Relaxed structures from a DFT study of Mn on Si's site in Si3N4 (P63/m)

They can include metastable forms and reference structures, such as a clean host or a free molecule. Learned potentials proposed many of the starting structures, and made any amorphous part.

A periodic cell (MnN96Si71, net moment 3 μB), relaxed in HSE06:
168
Lattice="0 -13.1593 0 11.3963 -6.5797 0 -3.7988 6.5797 11.6104" pbc="T T T"
N 8.615 -15.327 0.728
Si 5.388 -14.681 0.729
Si 10.016 -14.309 0.73
N 5.209 -12.957 0.729
N 1.369 -11.191 0.723
N 8.967 -11.19 0.725
Si -0.214 -10.487 0.726
Si 7.382 -10.486 0.727
N -0.005 -8.773 0.733
N 7.592 -8.772 0.722
Si 1.584 -8.1 0.744
Si 9.182 -8.098 0.713
Si 6.214 -7.729 0.741
N 1.404 -6.376 0.731
N 9.006 -6.374 0.721
N 5.171 -4.605 0.731
Si 3.585 -3.907 0.728
N 1.019 -2.172 0.702
N 3.797 -2.193 0.724
Si 2.42 -1.151 0.716
N 4.813 -8.747 0.78
Si 0.207 -2.671 2.143
N 10.375 -17.565 2.176
Si 7.808 -15.83 2.177
N 6.223 -15.13 2.179
N 2.394 -13.359 2.163
N 9.988 -13.361 2.179
Si 5.175 -12.007 2.179
Si 2.207 -11.638 2.174
Si 9.803 -11.638 2.176
N 3.797 -10.965 2.192
N 6.576 -10.987 2.178
Si 4.006 -9.25 2.212
N 2.419 -8.553 2.193
N 10.016 -8.552 2.159
N 6.193 -6.778 2.19
Si 1.376 -5.426 2.181
Si 8.974 -5.426 2.172
Si 6.007 -5.056 2.182
N -0.003 -4.386 2.165
N 2.779 -4.409 2.178
N 7.597 -4.384 2.175
N 8.616 -15.332 3.626
Si 5.387 -14.679 3.629
Si 10.015 -14.311 3.629
N 5.208 -12.955 3.63
N 1.37 -11.187 3.625
N 8.966 -11.191 3.627
Si -0.215 -10.486 3.627
Si 7.383 -10.487 3.628
N -0.004 -8.772 3.634
N 7.592 -8.772 3.624
Si 1.586 -8.1 3.639
Si 9.181 -8.1 3.609
Si 6.217 -7.728 3.637
N 1.408 -6.377 3.631
N 9.003 -6.375 3.621
N 5.17 -4.608 3.633
Si 3.585 -3.907 3.628
N 1.015 -2.168 3.575
N 3.796 -2.193 3.626
Si 2.417 -1.15 3.612
N 4.816 -8.745 3.653
Si 0.207 -2.68 5.015
Si 5.176 -12.005 5.079
Si 2.212 -11.63 5.074
N 3.802 -10.959 5.087
N 6.578 -10.985 5.08
Si 4.012 -9.248 5.097
N 2.424 -8.555 5.088
N -1.41 -6.785 5.081
N 6.192 -6.782 5.089
Si 1.38 -5.428 5.081
Si 8.975 -5.427 5.073
Si -1.592 -5.062 5.077
Si 6.005 -5.059 5.083
N -0.002 -4.394 5.06
N 2.782 -4.409 5.079
N 7.596 -4.387 5.078
Si 7.81 -2.674 5.075
N -1.379 -1.976 5.053
N 6.228 -1.968 5.078
N 2.418 -0.187 5.057
N -1.02 2.172 5.078
N 1.055 -2.164 6.382
N 8.619 -15.338 6.525
N 5.208 -12.954 6.531
N 1.371 -11.196 6.529
N 8.969 -11.189 6.529
Si -0.213 -10.492 6.53
Si 7.386 -10.486 6.529
N -0.001 -8.777 6.534
N 4.821 -8.752 6.545
N 7.603 -8.772 6.53
Si 1.591 -8.107 6.537
Si 9.192 -8.097 6.504
Si -1.379 -7.736 6.528
Si 6.222 -7.731 6.538
N 1.423 -6.383 6.531
N 9.009 -6.376 6.524
N 5.168 -4.611 6.535
Si 3.587 -3.899 6.527
N 3.809 -2.189 6.528
Si 5.397 -1.517 6.529
Si 2.434 -1.145 6.501
Si 5.179 -12.006 7.981
N 3.794 -10.974 7.985
N 6.578 -10.982 7.982
Si 4.011 -9.258 7.99
N 2.426 -8.557 7.988
N -1.415 -6.789 7.979
N 6.195 -6.783 7.987
Si 1.399 -5.444 7.985
Si -1.6 -5.065 7.981
Si 6.006 -5.06 7.984
N 0.004 -4.44 7.984
N 2.771 -4.385 7.983
N 7.599 -4.391 7.98
Si 7.813 -2.678 7.975
Mn 0.277 -2.639 7.983
N 6.233 -1.968 7.978
N -1.379 -1.942 7.982
N 2.366 -0.224 7.982
Si -2.419 1.146 7.982
Si 2.202 1.508 7.983
N -1.018 2.166 7.983
Si 7.386 -10.486 9.434
N 0 -8.777 9.434
N 4.821 -8.752 9.437
N 7.603 -8.772 9.437
Si 1.592 -8.108 9.439
Si -1.378 -7.736 9.429
Si 6.222 -7.731 9.437
N 1.424 -6.383 9.439
N -2.427 -4.609 9.433
N 5.167 -4.612 9.433
Si 3.586 -3.899 9.439
N 3.809 -2.188 9.432
Si 5.396 -1.517 9.427
N -2.387 0.203 9.439
N 5.208 0.206 9.43
N 1.372 1.964 9.437
Si -0.212 2.667 9.435
N -2.777 4.401 9.423
Si -2.203 -1.518 9.46
Si 2.434 -1.145 9.463
N 1.056 -2.165 9.584
Si 5.176 -12.005 10.882
N 3.803 -10.959 10.885
N 6.578 -10.984 10.884
Si 4.013 -9.248 10.889
N 2.426 -8.554 10.89
N -1.407 -6.785 10.875
N 6.191 -6.783 10.887
Si 1.38 -5.429 10.889
Si -1.591 -5.062 10.884
Si 6.004 -5.06 10.885
N -0.001 -4.395 10.908
N 2.781 -4.409 10.887
N 7.595 -4.388 10.88
Si 7.809 -2.674 10.87
N -1.379 -1.977 10.91
N 6.226 -1.969 10.876
N 2.417 -0.187 10.907
Si -2.421 1.153 10.89
Si 2.213 1.53 10.893
N -1.02 2.171 10.887
Si 0.207 -2.681 10.951

A periodic cell (MnN96Si71, net moment 3 μB), relaxed in HSE06:
168
Lattice="0 -13.1593 0 11.3963 -6.5797 0 -3.7988 6.5797 11.6104" pbc="T T T"
N 8.615 -15.325 0.727
Si 5.387 -14.679 0.728
Si 10.018 -14.31 0.728
N 5.204 -12.954 0.724
N 1.371 -11.19 0.723
N 8.968 -11.189 0.726
Si -0.215 -10.488 0.728
Si 7.384 -10.484 0.726
N -0.003 -8.774 0.733
N 7.598 -8.771 0.723
N 4.818 -8.739 0.744
Si 1.588 -8.103 0.73
Si 9.189 -8.099 0.723
Si 6.225 -7.723 0.731
N 1.405 -6.38 0.729
N 9.007 -6.376 0.728
N 5.17 -4.605 0.73
Si 3.584 -3.908 0.726
N 1.022 -2.177 0.721
N 3.797 -2.194 0.725
Si 2.42 -1.152 0.723
N 10.376 -17.568 2.179
Si 7.81 -15.831 2.176
N 6.226 -15.127 2.177
N 2.394 -13.359 2.169
N 9.989 -13.361 2.179
Si 5.176 -12.005 2.176
Si 2.208 -11.636 2.174
Si 9.805 -11.637 2.177
N 3.799 -10.962 2.175
N 6.578 -10.986 2.175
Si 4.01 -9.246 2.186
N 10.023 -8.551 2.173
N 2.423 -8.549 2.182
N 6.194 -6.778 2.184
Si 1.377 -5.428 2.177
Si 8.975 -5.429 2.179
Si 6.007 -5.057 2.181
N -0.001 -4.385 2.18
N 2.778 -4.408 2.178
N 7.598 -4.385 2.177
Si 0.213 -2.67 2.171
N 8.619 -15.336 3.626
Si 5.391 -14.678 3.628
Si 10.017 -14.312 3.628
N 5.207 -12.955 3.625
N 1.372 -11.185 3.625
N 8.968 -11.191 3.629
Si -0.215 -10.488 3.629
Si 7.383 -10.487 3.627
N -0.003 -8.774 3.632
N 7.595 -8.774 3.623
N 4.816 -8.745 3.634
Si 1.587 -8.1 3.63
Si 9.187 -8.104 3.625
Si 6.22 -7.729 3.631
N 1.404 -6.374 3.631
N 9.005 -6.38 3.627
N 5.169 -4.607 3.631
Si 3.585 -3.904 3.627
N 1.02 -2.161 3.612
N 3.8 -2.192 3.627
Si 2.426 -1.144 3.623
Si 5.171 -12.006 5.076
Si 2.215 -11.625 5.073
N 3.803 -10.954 5.081
N 6.568 -10.984 5.072
Si 4.012 -9.244 5.083
N 2.423 -8.552 5.08
N -1.405 -6.786 5.082
N 6.186 -6.782 5.082
Si 1.377 -5.423 5.078
Si 8.975 -5.439 5.082
Si -1.592 -5.061 5.08
Si 6.001 -5.061 5.083
N 0.001 -4.377 5.097
N 2.778 -4.402 5.08
N 7.595 -4.397 5.08
Si 0.218 -2.652 5.069
Si 7.811 -2.685 5.073
N -1.379 -1.98 5.074
N 6.234 -1.968 5.075
N 2.44 -0.177 5.06
N -1.021 2.164 5.08
N 8.619 -15.357 6.523
N 5.211 -12.953 6.529
N 1.375 -11.19 6.529
N 8.938 -11.217 6.522
Si -0.214 -10.499 6.532
Si 7.366 -10.486 6.525
N -0.003 -8.782 6.532
N 7.58 -8.777 6.513
N 4.809 -8.741 6.535
Si 1.586 -8.113 6.529
Si 9.18 -8.123 6.53
Si -1.387 -7.752 6.523
Si 6.214 -7.73 6.531
N 1.414 -6.385 6.525
N 9.008 -6.392 6.532
N 5.161 -4.615 6.536
Si 3.583 -3.894 6.528
N 3.823 -2.187 6.534
N 1.076 -2.103 6.457
Si 5.411 -1.516 6.531
Si 2.469 -1.117 6.517
Si 5.172 -12.005 7.982
N 3.801 -10.956 7.983
N 6.569 -10.982 7.982
Si 4.009 -9.245 7.985
N 2.42 -8.552 7.984
N -1.456 -6.825 7.981
N 6.19 -6.785 7.984
Si 1.395 -5.468 7.983
Si -1.679 -5.117 7.981
Si 6.004 -5.064 7.983
N -0.063 -4.496 7.982
N 2.746 -4.382 7.982
N 7.597 -4.4 7.982
Mn 0.273 -2.763 7.983
Si 7.818 -2.688 7.98
N -1.448 -2.048 7.983
N 6.247 -1.963 7.981
N 2.435 -0.185 7.983
Si -2.421 1.134 7.983
Si 2.214 1.528 7.983
N -1.02 2.16 7.983
Si 7.366 -10.486 9.44
N -0.003 -8.782 9.434
N 4.809 -8.741 9.435
Si 1.586 -8.113 9.439
Si -1.387 -7.752 9.439
Si 6.214 -7.73 9.438
N 1.414 -6.385 9.44
N -2.458 -4.637 9.441
N 5.161 -4.615 9.431
Si 3.583 -3.894 9.436
N 3.824 -2.187 9.429
Si -2.216 -1.544 9.435
Si 5.411 -1.516 9.432
Si 2.469 -1.117 9.448
N -2.389 0.187 9.434
N 5.212 0.206 9.434
N 1.375 1.969 9.437
Si -0.214 2.661 9.434
N -2.777 4.382 9.438
N 7.58 -8.777 9.453
N 1.077 -2.103 9.51
Si 5.171 -12.007 10.889
N 3.803 -10.954 10.885
N 6.568 -10.984 10.892
Si 4.013 -9.244 10.887
N 2.424 -8.552 10.889
N -1.404 -6.786 10.88
N 6.186 -6.782 10.888
Si 1.377 -5.423 10.887
Si -1.592 -5.06 10.883
Si 6.001 -5.061 10.885
N 0.001 -4.377 10.869
N 2.778 -4.402 10.884
N 7.594 -4.397 10.885
Si 0.219 -2.652 10.897
Si 7.811 -2.685 10.887
N -1.379 -1.98 10.892
N 6.233 -1.969 10.886
N 2.44 -0.177 10.905
Si -2.421 1.141 10.883
Si 2.215 1.535 10.892
N -1.021 2.164 10.886

A periodic cell (MnN96Si71, charge -1, net moment 4 μB), relaxed in HSE06:
168
Lattice="0 -13.1593 0 11.3963 -6.5797 0 -3.7988 6.5797 11.6104" pbc="T T T"
N 1.134 -2.152 0.552
N 8.626 -15.357 0.714
Si 5.417 -14.674 0.726
Si 2.461 -14.305 0.692
Si 10.014 -14.324 0.721
N 5.22 -12.95 0.725
N 1.375 -11.201 0.724
N 8.948 -11.208 0.721
Si -0.211 -10.501 0.727
Si 7.376 -10.486 0.72
N -0.002 -8.784 0.727
N 7.566 -8.776 0.692
N 4.8 -8.739 0.738
Si 1.587 -8.11 0.727
Si 9.166 -8.111 0.72
Si 6.207 -7.729 0.728
N 1.428 -6.391 0.72
N 8.99 -6.378 0.716
N 5.17 -4.608 0.729
Si 3.582 -3.893 0.726
N 3.843 -2.189 0.727
N 10.379 -17.584 2.178
Si 7.825 -15.845 2.171
N 6.26 -15.113 2.174
N 2.417 -13.374 2.177
N 9.945 -13.398 2.174
Si 5.177 -12.004 2.176
Si 2.21 -11.66 2.178
Si 9.778 -11.668 2.176
N 3.797 -10.968 2.18
N 6.57 -10.976 2.177
Si 4.001 -9.254 2.184
N 2.415 -8.563 2.182
N 9.898 -8.556 2.177
N 6.186 -6.784 2.182
Si 1.383 -5.451 2.179
Si 8.973 -5.446 2.177
Si 6.004 -5.06 2.179
N -0.03 -4.51 2.179
N 2.774 -4.406 2.177
N 7.598 -4.395 2.175
Mn 0.246 -2.689 2.178
N 8.626 -15.357 3.627
Si 5.416 -14.674 3.621
Si 10.015 -14.325 3.627
N 5.22 -12.95 3.627
N 1.375 -11.2 3.632
N 8.948 -11.208 3.632
Si -0.211 -10.501 3.629
Si 7.376 -10.486 3.634
N -0.001 -8.785 3.631
N 4.8 -8.739 3.631
Si 1.588 -8.11 3.636
Si 9.166 -8.111 3.634
Si 6.207 -7.73 3.635
N 1.429 -6.391 3.638
N 8.99 -6.378 3.639
N 5.169 -4.609 3.628
Si 3.582 -3.893 3.629
N 3.842 -2.189 3.622
N 7.566 -8.776 3.665
Si 2.46 -1.146 3.661
N 1.134 -2.153 3.805
Si 5.174 -12.006 5.081
Si 2.221 -11.629 5.088
N 3.807 -10.952 5.08
N 6.572 -10.986 5.087
Si 4.011 -9.243 5.084
N 2.421 -8.559 5.089
N -1.403 -6.784 5.07
N 6.18 -6.779 5.086
Si 1.379 -5.424 5.079
Si 8.972 -5.432 5.083
Si -1.585 -5.054 5.073
Si 6.001 -5.056 5.08
N 0.003 -4.382 5.1
N 2.792 -4.42 5.082
N 7.594 -4.39 5.083
Si 0.23 -2.654 5.113
Si 7.812 -2.68 5.073
N -1.381 -1.977 5.091
N 6.238 -1.963 5.078
N 2.458 -0.171 5.109
N -1.019 2.165 5.083
N 8.621 -15.332 6.513
N 5.211 -12.955 6.53
N 1.374 -11.183 6.536
N 8.968 -11.191 6.528
Si -0.213 -10.488 6.532
Si 7.385 -10.486 6.532
N -0.002 -8.773 6.531
N 7.594 -8.772 6.545
N 4.816 -8.742 6.533
Si 1.588 -8.098 6.535
Si 9.189 -8.103 6.536
Si -1.378 -7.728 6.522
Si 6.221 -7.727 6.535
N 1.408 -6.376 6.533
N 9.001 -6.377 6.537
N 5.171 -4.604 6.534
Si 3.584 -3.906 6.53
N 3.795 -2.193 6.526
Si 5.384 -1.52 6.522
Si 2.417 -1.145 6.539
N 1.011 -2.154 6.586
Si 5.178 -12.008 7.98
N 3.802 -10.962 7.978
N 6.578 -10.987 7.984
Si 4.011 -9.249 7.981
N 2.426 -8.548 7.984
N -1.4 -6.778 7.968
N 6.19 -6.778 7.986
Si 1.377 -5.425 7.982
Si -1.589 -5.056 7.978
Si 6.007 -5.053 7.984
N 0 -4.382 7.997
N 2.78 -4.407 7.981
N 7.598 -4.383 7.973
Si 0.207 -2.664 8.01
Si 7.807 -2.666 7.958
N -1.382 -1.972 7.995
N 6.218 -1.973 7.969
N 2.399 -0.196 7.994
Si -2.423 1.153 7.986
Si 2.211 1.524 7.986
N -1.017 2.169 7.983
Si 7.384 -10.487 9.434
N 0 -8.773 9.43
N 4.822 -8.753 9.429
N 7.592 -8.772 9.44
Si 1.59 -8.098 9.435
Si -1.379 -7.726 9.424
Si 6.219 -7.727 9.436
N 1.413 -6.375 9.431
N -2.427 -4.606 9.43
N 5.169 -4.611 9.435
Si 3.585 -3.906 9.432
N 3.795 -2.192 9.423
Si -2.215 -1.519 9.44
Si 5.39 -1.525 9.428
Si 2.421 -1.148 9.44
N -2.394 0.204 9.437
N 5.205 0.202 9.428
N 1.376 1.978 9.434
Si -0.213 2.673 9.435
N -2.786 4.425 9.381
N 1.015 -2.161 9.455
Si 5.174 -12.012 10.882
N 3.796 -10.969 10.874
N 6.578 -10.993 10.883
Si 4.015 -9.259 10.876
N 2.441 -8.541 10.879
N -1.339 -6.752 10.854
N 6.191 -6.784 10.888
Si 1.375 -5.426 10.882
Si 6.012 -5.052 10.89
Si -1.579 -5.05 10.878
N 0.007 -4.372 10.892
N 2.773 -4.407 10.877
N 7.601 -4.381 10.869
Si 0.21 -2.663 10.897
Si 7.827 -2.654 10.854
N -1.381 -1.98 10.886
N 6.216 -1.977 10.874
N 2.383 -0.198 10.89
Si -2.42 1.157 10.89
Si 2.203 1.523 10.888
N -1.006 2.16 10.883

A periodic cell (MnN96Si71, charge -2, net moment 5 μB), relaxed in HSE06:
168
Lattice="0 -13.1593 0 11.3963 -6.5797 0 -3.7988 6.5797 11.6104" pbc="T T T"
N 8.604 -15.308 0.659
Si 5.39 -14.685 0.724
Si 10.013 -14.305 0.717
N 5.202 -12.956 0.714
N 1.375 -11.18 0.723
N 8.97 -11.187 0.718
Si -0.214 -10.486 0.729
Si 7.386 -10.488 0.725
N -0.002 -8.773 0.721
N 4.822 -8.754 0.718
N 7.59 -8.774 0.732
Si 1.587 -8.097 0.728
Si 9.18 -8.101 0.732
Si 6.219 -7.727 0.731
N 1.419 -6.374 0.723
N 9.005 -6.378 0.731
N 5.17 -4.614 0.732
Si 3.587 -3.906 0.727
N 3.793 -2.192 0.71
Si 2.42 -1.147 0.733
N 1.013 -2.158 0.751
Si 7.829 -15.808 2.146
N 10.089 -13.318 2.134
N 3.789 -10.969 2.149
N 10.398 -17.586 2.173
N 6.211 -15.134 2.165
N 2.376 -13.357 2.181
Si 5.168 -12.008 2.167
Si 2.198 -11.636 2.18
Si 9.825 -11.626 2.166
N 6.578 -10.996 2.171
Si 4.011 -9.264 2.162
N 10.01 -8.579 2.174
N 2.444 -8.537 2.169
N 6.189 -6.789 2.184
Si 1.379 -5.425 2.174
Si 8.981 -5.426 2.19
Si 6.017 -5.052 2.193
N 0.014 -4.369 2.186
N 2.775 -4.406 2.17
N 7.605 -4.384 2.151
Si 0.211 -2.662 2.192
N 8.769 -15.299 3.392
Si 5.366 -14.679 3.636
Si 10.063 -14.302 3.585
N 5.168 -12.943 3.604
N 1.372 -11.184 3.631
N 8.974 -11.206 3.623
Si -0.223 -10.468 3.634
Si 7.387 -10.509 3.628
N 0.056 -8.765 3.631
N 4.827 -8.803 3.607
N 7.593 -8.793 3.628
Si 1.624 -8.092 3.63
Si 9.186 -8.121 3.628
Si 6.205 -7.759 3.626
N 1.431 -6.368 3.627
N 9.064 -6.411 3.613
N 5.148 -4.638 3.628
Si 3.587 -3.905 3.624
N 0.994 -2.152 3.644
N 3.76 -2.195 3.58
Si 2.408 -1.151 3.631
Si 5.169 -12.034 5.08
Si 2.201 -11.64 5.082
N 3.795 -10.978 5.077
N 6.581 -11.015 5.08
Si 4.028 -9.273 5.072
N 2.473 -8.526 5.076
N 6.082 -6.861 5.076
N -1.368 -6.794 5.079
Si 8.974 -5.47 5.083
Si 1.385 -5.421 5.078
Si -1.585 -5.087 5.08
Si 6.002 -5.114 5.079
N 7.568 -4.621 5.084
N 0.001 -4.389 5.083
N 2.772 -4.388 5.08
Si 0.2 -2.675 5.088
Mn 7.897 -2.665 5.081
N -1.392 -2.004 5.086
N 6.066 -1.91 5.08
N 2.382 -0.205 5.085
N -1.013 2.157 5.081
N 1.371 -11.185 6.533
N 8.975 -11.205 6.536
Si -0.224 -10.468 6.528
Si 7.387 -10.509 6.532
N 0.054 -8.765 6.521
N 4.827 -8.803 6.536
N 7.594 -8.793 6.536
Si 1.622 -8.092 6.521
Si 9.187 -8.121 6.543
Si 6.206 -7.759 6.527
N 1.431 -6.368 6.528
N 5.148 -4.639 6.531
Si 3.587 -3.904 6.535
N 0.995 -2.153 6.534
Si 5.367 -1.519 6.523
Si 2.409 -1.151 6.54
N 5.168 -12.943 6.555
Si -1.334 -7.723 6.573
N 9.065 -6.411 6.554
N 3.761 -2.195 6.583
N 8.769 -15.3 6.771
Si 5.166 -12.008 7.993
N 3.787 -10.969 8
N 6.579 -10.997 7.99
Si 4.009 -9.264 7.979
N 2.44 -8.538 7.981
N 6.194 -6.79 7.968
N -1.309 -6.737 8.022
Si 1.38 -5.425 7.981
Si 6.019 -5.054 7.965
Si -1.571 -5.045 7.992
N 0.015 -4.368 7.981
N 2.775 -4.404 7.989
N 7.606 -4.385 8.015
Si 0.213 -2.662 7.987
Si 7.828 -2.65 8.017
N -1.382 -1.998 7.999
N 6.211 -1.975 7.994
N 2.374 -0.198 7.992
Si -2.415 1.153 7.977
Si 2.196 1.524 7.985
N -0.999 2.153 7.988
Si 7.385 -10.489 9.436
N -0.007 -8.772 9.428
N 4.821 -8.753 9.413
N 7.594 -8.775 9.436
Si 1.581 -8.099 9.424
Si -1.387 -7.725 9.439
Si 6.219 -7.728 9.422
N 1.418 -6.374 9.431
N -2.423 -4.603 9.439
N 5.172 -4.615 9.427
Si 3.591 -3.907 9.431
N 1.017 -2.159 9.437
Si -2.213 -1.521 9.439
Si 5.391 -1.524 9.434
Si 2.424 -1.147 9.44
N -2.387 0.202 9.438
N 5.198 0.203 9.446
N 1.371 1.976 9.442
Si -0.216 2.674 9.433
N 3.794 -2.192 9.454
N -2.794 4.431 9.503
Si 5.173 -12.007 10.893
N 3.799 -10.962 10.876
N 6.581 -10.993 10.886
Si 4.005 -9.244 10.857
N 2.414 -8.554 10.868
N -1.399 -6.775 10.899
N 6.2 -6.778 10.866
Si 1.381 -5.429 10.879
Si -1.587 -5.057 10.888
Si 6.01 -5.058 10.877
N 0.004 -4.382 10.874
N 2.781 -4.407 10.884
N 7.598 -4.382 10.907
Si 0.212 -2.669 10.882
Si 7.802 -2.663 10.918
N -1.374 -1.971 10.889
N 6.211 -1.976 10.899
N 2.391 -0.198 10.891
Si -2.42 1.155 10.884
Si 2.209 1.528 10.892
N -1.018 2.173 10.886

A periodic cell (MnN96Si71, net moment 3 μB), relaxed in DD-r2SCAN (24.8% exact exchange):
168
Lattice="0 -13.1054 0 11.3496 -6.5527 0 -3.7832 6.5527 11.5686" pbc="T T T"
N 8.577 -15.266 0.726
Si 5.365 -14.618 0.726
Si 9.973 -14.253 0.727
N 5.187 -12.902 0.727
N 1.365 -11.147 0.721
N 8.932 -11.145 0.722
Si -0.211 -10.445 0.723
Si 7.355 -10.444 0.725
N -0.005 -8.737 0.73
N 7.561 -8.736 0.719
Si 1.577 -8.065 0.741
Si 9.143 -8.063 0.71
Si 6.187 -7.699 0.739
N 1.398 -6.348 0.728
N 8.969 -6.346 0.718
N 5.152 -4.587 0.729
Si 3.573 -3.892 0.725
N 1.013 -2.165 0.699
N 3.781 -2.184 0.721
Si 2.408 -1.149 0.712
N 4.791 -8.713 0.779
Si 0.203 -2.66 2.134
N 10.334 -17.493 2.168
Si 7.773 -15.765 2.169
N 6.196 -15.067 2.171
N 2.384 -13.307 2.154
N 9.947 -13.309 2.171
Si 5.156 -11.956 2.171
Si 2.198 -11.593 2.166
Si 9.764 -11.593 2.167
N 3.781 -10.92 2.184
N 6.551 -10.941 2.17
Si 3.986 -9.212 2.205
N 2.406 -8.517 2.186
N 9.973 -8.516 2.151
N 6.168 -6.753 2.182
Si 1.372 -5.403 2.172
Si 8.939 -5.402 2.164
Si 5.983 -5.038 2.174
N -0.003 -4.368 2.157
N 2.769 -4.39 2.17
N 7.566 -4.366 2.167
N 8.579 -15.271 3.613
Si 5.364 -14.616 3.616
Si 9.973 -14.255 3.616
N 5.187 -12.9 3.617
N 1.366 -11.142 3.612
N 8.932 -11.147 3.613
Si -0.211 -10.444 3.614
Si 7.355 -10.445 3.614
N -0.004 -8.737 3.621
N 4.794 -8.711 3.64
N 7.56 -8.737 3.61
Si 1.578 -8.065 3.626
Si 9.143 -8.064 3.596
Si 6.19 -7.699 3.624
N 1.402 -6.349 3.618
N 8.966 -6.348 3.608
N 5.152 -4.59 3.62
Si 3.573 -3.892 3.615
N 1.009 -2.161 3.56
N 3.781 -2.184 3.613
Si 2.406 -1.148 3.598
N -0.002 -4.377 5.04
Si 0.203 -2.67 4.994
N -1.376 -1.968 5.034
N 2.409 -0.189 5.037
Si 5.156 -11.954 5.061
Si 2.204 -11.586 5.055
N 3.786 -10.915 5.069
N 6.552 -10.939 5.061
Si 3.993 -9.21 5.078
N 2.411 -8.519 5.07
N -1.404 -6.76 5.062
N 6.167 -6.757 5.071
Si 1.376 -5.404 5.062
Si 8.94 -5.404 5.055
Si -1.585 -5.044 5.058
Si 5.981 -5.041 5.065
N 2.773 -4.39 5.061
N 7.565 -4.37 5.06
Si 7.776 -2.663 5.057
N 6.201 -1.959 5.059
N -1.014 2.164 5.059
N 1.051 -2.157 6.352
N 8.582 -15.277 6.502
N 5.187 -12.899 6.507
N 1.368 -11.152 6.505
N 8.934 -11.145 6.505
Si -0.209 -10.45 6.507
Si 7.358 -10.444 6.505
N -0.001 -8.741 6.511
N 4.799 -8.718 6.521
N 7.572 -8.737 6.506
Si 1.583 -8.072 6.513
Si 9.156 -8.064 6.482
Si -1.375 -7.707 6.504
Si 6.195 -7.702 6.514
N 1.417 -6.354 6.508
N 8.973 -6.349 6.501
N 5.148 -4.594 6.512
Si 3.575 -3.884 6.503
N 3.795 -2.179 6.504
Si 5.375 -1.509 6.505
Si 2.424 -1.142 6.475
N -1.408 -6.763 7.949
Si 7.779 -2.667 7.946
N 6.206 -1.959 7.949
Si 5.16 -11.955 7.952
N 3.778 -10.93 7.956
N 6.553 -10.936 7.953
Si 3.992 -9.221 7.962
N 2.414 -8.521 7.959
N 6.17 -6.758 7.959
Si 1.395 -5.42 7.956
Si -1.594 -5.046 7.952
Si 5.983 -5.042 7.955
N 0.003 -4.422 7.955
N 2.758 -4.362 7.954
N 7.568 -4.374 7.951
Mn 0.286 -2.626 7.954
N -1.375 -1.938 7.953
N 2.355 -0.228 7.953
Si -2.407 1.142 7.953
Si 2.193 1.498 7.954
N -1.012 2.158 7.954
Si 7.358 -10.444 9.4
N 0 -8.741 9.399
N 4.799 -8.718 9.403
N 7.572 -8.737 9.403
Si 1.584 -8.072 9.405
Si -1.374 -7.707 9.394
Si 6.195 -7.703 9.403
N 1.418 -6.354 9.405
N -2.416 -4.593 9.399
N 5.148 -4.595 9.398
Si 3.574 -3.884 9.405
N 3.794 -2.179 9.398
Si -2.194 -1.511 9.424
Si 5.374 -1.508 9.392
Si 2.424 -1.142 9.431
N -2.377 0.203 9.405
N 5.187 0.207 9.396
N 1.368 1.954 9.403
Si -0.209 2.656 9.401
N -2.767 4.381 9.389
N 1.052 -2.158 9.556
Si 5.156 -11.954 10.843
N 3.787 -10.914 10.845
N 6.553 -10.938 10.844
Si 3.994 -9.209 10.849
N -1.402 -6.76 10.836
N 6.165 -6.759 10.848
Si 1.377 -5.405 10.85
Si -1.584 -5.044 10.845
Si 5.98 -5.042 10.845
N 2.772 -4.39 10.848
N 7.564 -4.371 10.839
Si 7.774 -2.664 10.83
N 6.199 -1.96 10.837
N -1.014 2.163 10.848
N 2.414 -8.518 10.85
N -0.002 -4.377 10.869
Si 0.203 -2.67 10.914
N -1.375 -1.969 10.872
N 2.408 -0.188 10.869
Si -2.41 1.149 10.85
Si 2.205 1.521 10.854
